Relaxed surfaces of BaZnS2 (Pnma)

Miller indices refer to the conventional cell with roughly a = 7.0 Å, b = 4.0 Å, c = 13.8 Å. A slab's termination, or an adsorbate's site, needn't be the most stable one. Unless it was free, the lattice is the bulk crystal's, which may come from another functional.

A (101) slab (8 Ba, 16 S and 8 Zn atoms), relaxed in r2SCAN:
32
Lattice="4.0404 0 0 0 15.6029 0 0 0 27.1877" pbc="T T F"
Zn 3.03 13.29 8.434
S 1.01 12.158 8.562
Ba 3.03 5.434 8.683
S 1.01 7.693 8.787
S 3.03 15.459 8.766
S 1.01 3.193 9.358
Zn 3.03 1.946 9.676
Ba 3.03 9.995 9.786
Zn 1.01 7.191 11.068
Ba 1.01 14.8 11.114
S 3.03 6.073 11.729
S 3.03 1.455 12.023
S 1.01 9.281 12.082
S 3.03 12.535 12.228
Ba 1.01 3.781 12.769
Zn 1.01 11.526 12.902
Zn 3.03 0.863 14.285
Ba 3.03 8.608 14.419
S 1.01 15.457 14.959
S 3.03 3.108 15.106
S 1.01 10.934 15.164
S 1.01 6.316 15.459
Zn 3.03 5.198 16.12
Ba 3.03 13.192 16.074
Ba 1.01 2.394 17.402
Zn 1.01 10.443 17.511
S 3.03 9.196 17.829
S 3.03 4.696 18.4
S 1.01 12.533 18.422
Ba 1.01 6.955 18.505
S 3.03 0.231 18.626
Zn 1.01 14.702 18.754

A (012) slab (12 Ba, 24 S and 12 Zn atoms), relaxed in r2SCAN with the first 21 atoms held:
48
Lattice="7.0812 0 0 0 16.0812 0 0 0 26.6968" pbc="T T F"
S 1.708 10.181 11.393
Zn 5.369 14.919 11.81
Ba 1.593 7.018 11.891
Ba 5.488 11.094 11.924
Zn 1.712 3.193 12.005
S 5.374 7.93 12.422
S 6.965 4.448 12.734
S 3.425 4.608 12.827
S 1.833 1.125 13.14
Zn 5.253 5.863 13.557
Ba 1.948 14.043 13.638
Ba 5.134 2.038 13.67
Zn 1.829 10.218 13.751
S 5.248 14.956 14.168
S 3.656 11.473 14.481
S 0.116 11.633 14.574
S 1.708 8.151 14.887
Zn 5.369 12.889 15.304
Ba 1.593 4.987 15.384
Ba 5.488 9.064 15.417
Zn 1.712 1.162 15.498
S 1.62 12.236 7.936
Ba 5.642 12.784 8.411
Ba 1.481 9.218 8.456
S 6.907 6.434 9.027
S 5.443 9.886 9.002
Zn 1.684 5.224 9.152
S 3.37 6.713 9.234
S 1.883 3.075 9.66
Ba 5.104 4.072 10.116
Zn 5.264 7.859 10.064
Ba 2.119 0.068 10.232
Zn 1.83 12.251 10.209
S 5.162 0.891 10.735
S 3.718 13.497 10.832
S 0.134 13.754 10.973
S 5.472 5.988 15.853
S 6.936 2.366 16.329
Zn 5.243 3.857 16.393
S 3.366 2.658 16.491
S 1.928 15.246 16.539
Zn 1.831 9.024 16.954
Ba 4.974 16.077 17.084
Ba 2.016 12.297 17.311
S 5.216 13.09 17.633
S 3.745 9.422 18.018
Zn 5.393 10.919 18.094
S 0.264 9.882 18.29

A (210) slab (16 Ba, 32 S and 16 Zn atoms), relaxed in r2SCAN:
64
Lattice="10.7445 0 0 0 13.9035 0 0 0 27.6887" pbc="T T F"
S 8.227 0.536 8.217
S 2.854 6.416 8.217
Ba 1.481 8.892 9.248
Ba 6.853 11.963 9.248
S 9.329 10.167 9.311
S 3.957 10.688 9.311
Zn 6.786 1.586 9.461
Zn 1.413 5.365 9.461
Ba 10.225 1.771 10.206
S 2.188 3.315 10.167
S 7.561 3.637 10.167
Ba 4.852 5.181 10.206
S 5.067 0.688 10.664
S 10.44 6.263 10.664
Zn 4.568 9.304 10.9
Zn 9.94 11.551 10.9
Zn 3.367 1.98 11.645
Zn 8.739 4.972 11.645
S 3.464 7.665 11.976
S 6.372 10.251 11.986
S 1 10.604 11.986
S 8.836 13.191 11.976
Ba 9.126 8.619 12.146
Ba 3.754 12.236 12.146
Ba 7.147 1.78 13.011
S 9.852 3.35 12.96
S 4.479 3.602 12.96
Ba 1.775 5.171 13.011
S 1.92 0.737 13.092
S 7.292 6.215 13.092
Zn 1.993 8.896 13.348
Zn 7.366 11.959 13.348
Zn 0.34 1.944 14.34
Zn 5.712 5.008 14.34
S 0.413 7.689 14.596
S 5.786 13.167 14.596
Ba 5.931 8.732 14.678
S 3.226 10.301 14.729
S 8.599 10.554 14.729
Ba 0.559 12.123 14.678
Ba 3.952 1.667 15.542
Ba 9.324 5.284 15.542
S 9.614 0.713 15.712
S 6.706 3.3 15.703
S 1.333 3.652 15.703
S 4.242 6.239 15.712
Zn 9.711 8.932 16.043
Zn 4.339 11.923 16.043
Zn 8.51 2.353 16.789
Zn 3.138 4.599 16.789
S 8.01 7.64 17.025
S 2.638 13.215 17.025
Ba 2.853 8.723 17.482
S 0.145 10.266 17.522
S 5.517 10.589 17.522
Ba 8.226 12.132 17.482
Zn 6.292 8.538 18.228
Zn 0.92 12.317 18.228
Ba 0.853 1.94 18.441
S 3.749 3.216 18.378
S 9.121 3.736 18.378
Ba 6.225 5.012 18.441
S 4.851 7.488 19.472
S 10.224 13.367 19.472

A (001) slab (4 Ba, 8 S and 4 Zn atoms), relaxed in r2SCAN:
16
Lattice="4.0404 0 0 0 7.0812 0 0 0 28.2742" pbc="T T F"
S 3.03 1.963 7.952
Zn 1.01 1.649 9.018
Ba 3.03 4.88 9.148
S 1.01 6.834 10.469
S 1.01 3.344 10.889
Ba 3.03 1.432 12.319
Zn 1.01 5.211 12.263
S 3.03 5.427 13.467
S 1.01 1.654 14.807
Zn 3.03 1.87 16.011
Ba 1.01 5.649 15.955
S 3.03 3.737 17.385
S 3.03 0.247 17.805
Ba 1.01 2.201 19.126
Zn 3.03 5.432 19.257
S 1.01 5.119 20.322
